Relaxed surfaces of Cu2C3S3 (P-1)

Miller indices refer to the conventional cell with roughly a = 3.9 Å, b = 8.2 Å, c = 8.3 Å, alpha = 64.0°, beta = 83.5°, gamma = 84.5°. A slab's termination, or an adsorbate's site, needn't be the most stable one. Unless it was free, the lattice is the bulk crystal's, which may come from another functional.

A (110) slab (36 C, 24 Cu and 36 S atoms), relaxed in r2SCAN with the first 65 atoms held:
96
Lattice="8.6998 0 0 -2.4573 15.4194 0 0 0 24.6802" pbc="T T F"
S -0.115 3.802 6.394
S 3.165 11.434 6.423
S 5.95 5.45 6.672
S 0.506 13.134 6.663
S 2.72 5.224 6.943
C -0.027 5.478 6.957
S 5.972 12.855 7.028
C 3.236 13.115 7.013
C 7.482 6.22 7.089
Cu 5.321 10.7 7.13
C 1.221 6.063 7.246
C 2.04 13.833 7.168
C 4.463 13.718 7.322
Cu 6.56 3.412 7.377
Cu 0.953 11.123 7.413
Cu 4.338 6.726 7.492
C -1.185 7.532 7.575
Cu -1.088 14.343 7.622
C 2.048 15.117 7.725
C 1.233 7.343 7.817
S 5.976 8.404 7.815
C 4.478 15.02 7.859
S 2.979 0.508 8.04
C 0.047 8.063 7.986
C 5.727 0.294 8.06
Cu 0.032 2.434 8.108
Cu 3.056 10.092 8.181
S 8.462 0.253 8.429
S 2.76 7.928 8.456
S 5.682 1.917 8.787
S 0.103 9.627 8.787
Cu 3.529 2.374 9.333
Cu 6.65 10.084 9.333
S 1.375 2.832 9.88
S 4.497 10.541 9.88
S 7.354 4.455 10.212
S 1.775 12.165 10.212
Cu 7.268 2.23 10.502
C 1.383 4.469 10.527
Cu 1.689 9.94 10.502
C 4.504 12.179 10.527
S 4.112 4.22 10.571
S -1.467 11.929 10.571
C 0.175 5.141 10.734
C 3.296 12.851 10.734
C 2.605 5.058 10.865
C 5.727 12.767 10.865
Cu 5.745 5.736 11.09
Cu 0.167 13.445 11.09
C 0.185 6.413 11.315
C 3.306 14.123 11.315
C 2.616 6.33 11.446
C 5.737 14.039 11.446
S 7.379 7.251 11.609
S 1.8 14.961 11.609
Cu 1.101 1.531 11.678
C 1.407 7.002 11.653
Cu 4.222 9.241 11.678
C 4.529 14.712 11.653
S 4.136 7.016 11.969
S -1.442 14.725 11.969
S 6.993 0.93 12.3
S 1.415 8.64 12.3
Cu 4.84 1.387 12.847
Cu -0.738 9.097 12.847
S 2.729 1.804 13.438
S 5.803 9.557 13.444
S 0.059 3.517 13.728
S 3.029 11.215 13.785
Cu 8.444 1.354 13.993
Cu 2.764 9.023 14.074
C 2.772 3.38 14.216
S -0.19 10.963 14.157
C 5.762 11.179 14.155
S 5.541 3.055 14.372
C 1.584 4.101 14.374
C 4.554 11.873 14.351
C -1.715 11.774 14.484
C 4.001 3.922 14.621
Cu 1.421 12.547 14.583
Cu 7.177 4.729 14.688
Cu 1.837 0.344 14.816
Cu 4.939 8.056 14.842
C 1.593 5.385 14.938
C 4.57 13.177 14.882
C -1.705 13.057 15.041
Cu 6.175 0.779 15.069
C 4.032 5.236 15.098
C 2.839 5.975 15.23
S 0.095 6.229 15.23
C 5.798 13.777 15.194
S 3.061 14.045 15.166
S 5.564 6.01 15.507
S -0.171 13.75 15.552
S 8.328 0.041 15.775
S 2.912 7.651 15.79

A (110) slab with H added as an adsorbate (36 C, 24 Cu, 1 H and 36 S atoms), relaxed in r2SCAN with the first 65 atoms held:
97
Lattice="8.6998 0 0 -2.4573 15.4194 0 0 0 24.6802" pbc="T T F"
S -0.115 3.802 6.394
S 3.165 11.434 6.423
S 5.95 5.45 6.672
S 0.506 13.134 6.663
S 2.72 5.224 6.943
C -0.027 5.478 6.957
S 5.972 12.855 7.028
C 3.236 13.115 7.013
C 7.482 6.22 7.089
Cu 5.321 10.7 7.13
C 1.221 6.063 7.246
C 2.04 13.833 7.168
C 4.463 13.718 7.322
Cu 6.56 3.412 7.377
Cu 0.953 11.123 7.413
Cu 4.338 6.726 7.492
C -1.185 7.532 7.575
Cu -1.088 14.343 7.622
C 2.048 15.117 7.725
C 1.233 7.343 7.817
S 5.976 8.404 7.815
C 4.478 15.02 7.859
S 2.979 0.508 8.04
C 0.047 8.063 7.986
C 5.727 0.294 8.06
Cu 0.032 2.434 8.108
Cu 3.056 10.092 8.181
S 8.462 0.253 8.429
S 2.76 7.928 8.456
S 5.682 1.917 8.787
S 0.103 9.627 8.787
Cu 3.529 2.374 9.333
Cu 6.65 10.084 9.333
S 1.375 2.832 9.88
S 4.497 10.541 9.88
S 7.354 4.455 10.212
S 1.775 12.165 10.212
Cu 7.268 2.23 10.502
C 1.383 4.469 10.527
Cu 1.689 9.94 10.502
C 4.504 12.179 10.527
S 4.112 4.22 10.571
S -1.467 11.929 10.571
C 0.175 5.141 10.734
C 3.296 12.851 10.734
C 2.605 5.058 10.865
C 5.727 12.767 10.865
Cu 5.745 5.736 11.09
Cu 0.167 13.445 11.09
C 0.185 6.413 11.315
C 3.306 14.123 11.315
C 2.616 6.33 11.446
C 5.737 14.039 11.446
S 7.379 7.251 11.609
S 1.8 14.961 11.609
Cu 1.101 1.531 11.678
C 1.407 7.002 11.653
Cu 4.222 9.241 11.678
C 4.529 14.712 11.653
S 4.136 7.016 11.969
S -1.442 14.725 11.969
S 6.993 0.93 12.3
S 1.415 8.64 12.3
Cu 4.84 1.387 12.847
Cu -0.738 9.097 12.847
S 2.726 1.794 13.435
S 5.809 9.547 13.445
S 0.068 3.513 13.694
S 3.037 11.195 13.794
Cu 8.446 1.347 13.998
Cu 2.78 9 14.08
C 2.767 3.369 14.224
S -0.186 10.941 14.18
C 5.768 11.165 14.171
S 5.516 2.997 14.391
C 1.585 4.109 14.354
C 4.56 11.857 14.365
C -1.71 11.758 14.503
Cu 1.427 12.53 14.592
C 3.995 3.89 14.659
Cu 7.145 4.695 14.68
Cu 1.845 0.321 14.8
Cu 5.003 8.013 14.821
C 1.653 5.394 14.908
C 4.576 13.162 14.895
S 0.161 6.347 14.994
Cu 6.184 0.756 15.078
C -1.7 13.042 15.057
C 4.054 5.198 15.158
C 5.804 13.763 15.205
S 3.065 14.026 15.174
C 2.878 5.969 15.26
S 5.587 5.961 15.561
S -0.165 13.736 15.565
S 8.335 0.031 15.779
S 2.982 7.647 15.819
H 0.208 6.65 16.307

A (110) slab with H added as an adsorbate (36 C, 24 Cu, 1 H and 36 S atoms), relaxed in r2SCAN with the first 65 atoms held:
97
Lattice="8.6998 0 0 -2.4573 15.4194 0 0 0 24.6802" pbc="T T F"
S -0.115 3.802 6.394
S 3.165 11.434 6.423
S 5.95 5.45 6.672
S 0.506 13.134 6.663
S 2.72 5.224 6.943
C -0.027 5.478 6.957
S 5.972 12.855 7.028
C 3.236 13.115 7.013
C 7.482 6.22 7.089
Cu 5.321 10.7 7.13
C 1.221 6.063 7.246
C 2.04 13.833 7.168
C 4.463 13.718 7.322
Cu 6.56 3.412 7.377
Cu 0.953 11.123 7.413
Cu 4.338 6.726 7.492
C -1.185 7.532 7.575
Cu -1.088 14.343 7.622
C 2.048 15.117 7.725
C 1.233 7.343 7.817
S 5.976 8.404 7.815
C 4.478 15.02 7.859
S 2.979 0.508 8.04
C 0.047 8.063 7.986
C 5.727 0.294 8.06
Cu 0.032 2.434 8.108
Cu 3.056 10.092 8.181
S 8.462 0.253 8.429
S 2.76 7.928 8.456
S 5.682 1.917 8.787
S 0.103 9.627 8.787
Cu 3.529 2.374 9.333
Cu 6.65 10.084 9.333
S 1.375 2.832 9.88
S 4.497 10.541 9.88
S 7.354 4.455 10.212
S 1.775 12.165 10.212
Cu 7.268 2.23 10.502
C 1.383 4.469 10.527
Cu 1.689 9.94 10.502
C 4.504 12.179 10.527
S 4.112 4.22 10.571
S -1.467 11.929 10.571
C 0.175 5.141 10.734
C 3.296 12.851 10.734
C 2.605 5.058 10.865
C 5.727 12.767 10.865
Cu 5.745 5.736 11.09
Cu 0.167 13.445 11.09
C 0.185 6.413 11.315
C 3.306 14.123 11.315
C 2.616 6.33 11.446
C 5.737 14.039 11.446
S 7.379 7.251 11.609
S 1.8 14.961 11.609
Cu 1.101 1.531 11.678
C 1.407 7.002 11.653
Cu 4.222 9.241 11.678
C 4.529 14.712 11.653
S 4.136 7.016 11.969
S -1.442 14.725 11.969
S 6.993 0.93 12.3
S 1.415 8.64 12.3
Cu 4.84 1.387 12.847
Cu -0.738 9.097 12.847
S 5.808 9.565 13.434
S 2.759 1.795 13.493
S 0.119 3.538 13.708
S 3.027 11.216 13.776
Cu 8.412 1.392 13.993
Cu 2.728 9.032 14.091
S -0.192 10.96 14.164
C 5.76 11.183 14.157
S 5.568 3.058 14.342
C 2.825 3.296 14.361
C 4.552 11.873 14.352
C -1.717 11.774 14.491
Cu 1.418 12.55 14.577
C 4.024 3.884 14.667
Cu 7.206 4.726 14.7
Cu 1.791 0.312 14.778
C 1.544 3.915 14.815
Cu 4.918 8.105 14.835
C 4.568 13.178 14.884
Cu 6.172 0.77 15.041
C 4.044 5.239 15.14
C 1.604 5.379 15.145
C -1.709 13.056 15.051
C 5.795 13.777 15.196
S 3.057 14.043 15.165
C 2.85 5.983 15.311
S 5.556 6.021 15.42
S 0.147 6.204 15.404
S -0.172 13.744 15.562
S 8.323 0.049 15.77
H 1.285 3.421 15.762
S 2.943 7.679 15.823

A (110) slab (36 C, 24 Cu and 36 S atoms), relaxed in HSE06+D4 with the first 65 atoms held:
96
Lattice="8.6998 0 0 -2.4573 15.4194 0 0 0 24.6802" pbc="T T F"
S -0.115 3.802 6.394
S 3.165 11.434 6.423
S 5.95 5.45 6.672
S 0.506 13.134 6.663
S 2.72 5.224 6.943
C -0.027 5.478 6.957
S 5.972 12.855 7.028
C 3.236 13.115 7.013
C 7.482 6.22 7.089
Cu 5.321 10.7 7.13
C 1.221 6.063 7.246
C 2.04 13.833 7.168
C 4.463 13.718 7.322
Cu 6.56 3.412 7.377
Cu 0.953 11.123 7.413
Cu 4.338 6.726 7.492
C -1.185 7.532 7.575
Cu -1.088 14.343 7.622
C 2.048 15.117 7.725
C 1.233 7.343 7.817
S 5.976 8.404 7.815
C 4.478 15.02 7.859
S 2.979 0.508 8.04
C 0.047 8.063 7.986
C 5.727 0.294 8.06
Cu 0.032 2.434 8.108
Cu 3.056 10.092 8.181
S 8.462 0.253 8.429
S 2.76 7.928 8.456
S 5.682 1.917 8.787
S 0.103 9.627 8.787
Cu 3.529 2.374 9.333
Cu 6.65 10.084 9.333
S 1.375 2.832 9.88
S 4.497 10.541 9.88
S 7.354 4.455 10.212
S 1.775 12.165 10.212
Cu 7.268 2.23 10.502
C 1.383 4.469 10.527
Cu 1.689 9.94 10.502
C 4.504 12.179 10.527
S 4.112 4.22 10.571
S -1.467 11.929 10.571
C 0.175 5.141 10.734
C 3.296 12.851 10.734
C 2.605 5.058 10.865
C 5.727 12.767 10.865
Cu 5.745 5.736 11.09
Cu 0.167 13.445 11.09
C 0.185 6.413 11.315
C 3.306 14.123 11.315
C 2.616 6.33 11.446
C 5.737 14.039 11.446
S 7.379 7.251 11.609
S 1.8 14.961 11.609
Cu 1.101 1.531 11.678
C 1.407 7.002 11.653
Cu 4.222 9.241 11.678
C 4.529 14.712 11.653
S 4.136 7.016 11.969
S -1.442 14.725 11.969
S 6.993 0.93 12.3
S 1.415 8.64 12.3
Cu 4.84 1.387 12.847
Cu -0.738 9.097 12.847
S 2.736 1.833 13.4
S 5.824 9.597 13.392
S 0.09 3.554 13.638
S 3.06 11.248 13.681
Cu 8.475 1.388 13.998
S -0.173 11.033 14.045
C 2.79 3.42 14.129
Cu 2.713 9.07 14.119
C 5.783 11.223 14.059
S 5.551 3.119 14.288
C 1.61 4.142 14.278
C 4.579 11.911 14.254
C -1.703 11.823 14.379
C 4.013 3.967 14.52
Cu 1.447 12.579 14.477
Cu 7.188 4.743 14.579
Cu 1.906 0.37 14.818
C 1.619 5.419 14.834
Cu 4.981 8.096 14.805
C 4.593 13.203 14.792
C -1.694 13.091 14.947
C 4.041 5.27 15.003
Cu 6.19 0.803 15.055
C 2.855 6.006 15.147
S 0.103 6.239 15.116
C 5.814 13.805 15.115
S 3.079 14.041 15.092
S 5.578 6.016 15.427
S -0.156 13.736 15.485
S 8.34 0.035 15.761
S 2.945 7.645 15.787

A (110) slab with H added as an adsorbate (36 C, 24 Cu, 1 H and 36 S atoms), relaxed in HSE06+D4 with the first 65 atoms held:
97
Lattice="8.6998 0 0 -2.4573 15.4194 0 0 0 24.6802" pbc="T T F"
S -0.115 3.802 6.394
S 3.165 11.434 6.423
S 5.95 5.45 6.672
S 0.506 13.134 6.663
S 2.72 5.224 6.943
C -0.027 5.478 6.957
S 5.972 12.855 7.028
C 3.236 13.115 7.013
C 7.482 6.22 7.089
Cu 5.321 10.7 7.13
C 1.221 6.063 7.246
C 2.04 13.833 7.168
C 4.463 13.718 7.322
Cu 6.56 3.412 7.377
Cu 0.953 11.123 7.413
Cu 4.338 6.726 7.492
C -1.185 7.532 7.575
Cu -1.088 14.343 7.622
C 2.048 15.117 7.725
C 1.233 7.343 7.817
S 5.976 8.404 7.815
C 4.478 15.02 7.859
S 2.979 0.508 8.04
C 0.047 8.063 7.986
C 5.727 0.294 8.06
Cu 0.032 2.434 8.108
Cu 3.056 10.092 8.181
S 8.462 0.253 8.429
S 2.76 7.928 8.456
S 5.682 1.917 8.787
S 0.103 9.627 8.787
Cu 3.529 2.374 9.333
Cu 6.65 10.084 9.333
S 1.375 2.832 9.88
S 4.497 10.541 9.88
S 7.354 4.455 10.212
S 1.775 12.165 10.212
Cu 7.268 2.23 10.502
C 1.383 4.469 10.527
Cu 1.689 9.94 10.502
C 4.504 12.179 10.527
S 4.112 4.22 10.571
S -1.467 11.929 10.571
C 0.175 5.141 10.734
C 3.296 12.851 10.734
C 2.605 5.058 10.865
C 5.727 12.767 10.865
Cu 5.745 5.736 11.09
Cu 0.167 13.445 11.09
C 0.185 6.413 11.315
C 3.306 14.123 11.315
C 2.616 6.33 11.446
C 5.737 14.039 11.446
S 7.379 7.251 11.609
S 1.8 14.961 11.609
Cu 1.101 1.531 11.678
C 1.407 7.002 11.653
Cu 4.222 9.241 11.678
C 4.529 14.712 11.653
S 4.136 7.016 11.969
S -1.442 14.725 11.969
S 6.993 0.93 12.3
S 1.415 8.64 12.3
Cu 4.84 1.387 12.847
Cu -0.738 9.097 12.847
S 2.747 1.819 13.396
S 5.83 9.578 13.402
S 0.113 3.529 13.588
S 3.072 11.222 13.691
Cu -0.213 1.371 13.999
C 2.792 3.405 14.132
Cu 2.748 9.036 14.11
S -0.168 11 14.078
C 5.79 11.199 14.081
C 1.616 4.144 14.247
S 5.528 3.05 14.287
C 4.587 11.89 14.268
C -1.696 11.796 14.404
Cu 1.456 12.553 14.49
C 4.015 3.929 14.553
Cu 7.175 4.73 14.551
Cu 1.929 0.331 14.791
C 1.684 5.424 14.797
Cu 5.048 8.039 14.798
C 4.602 13.184 14.804
S 0.201 6.375 14.876
C -1.686 13.066 14.968
Cu 6.207 0.777 15.055
C 4.074 5.224 15.06
C 5.824 13.784 15.127
S 3.087 14.023 15.094
C 2.902 5.99 15.172
S 5.603 5.956 15.49
S -0.147 13.711 15.504
S 8.357 0.019 15.76
S 3.004 7.63 15.804
H 0.211 6.641 16.197
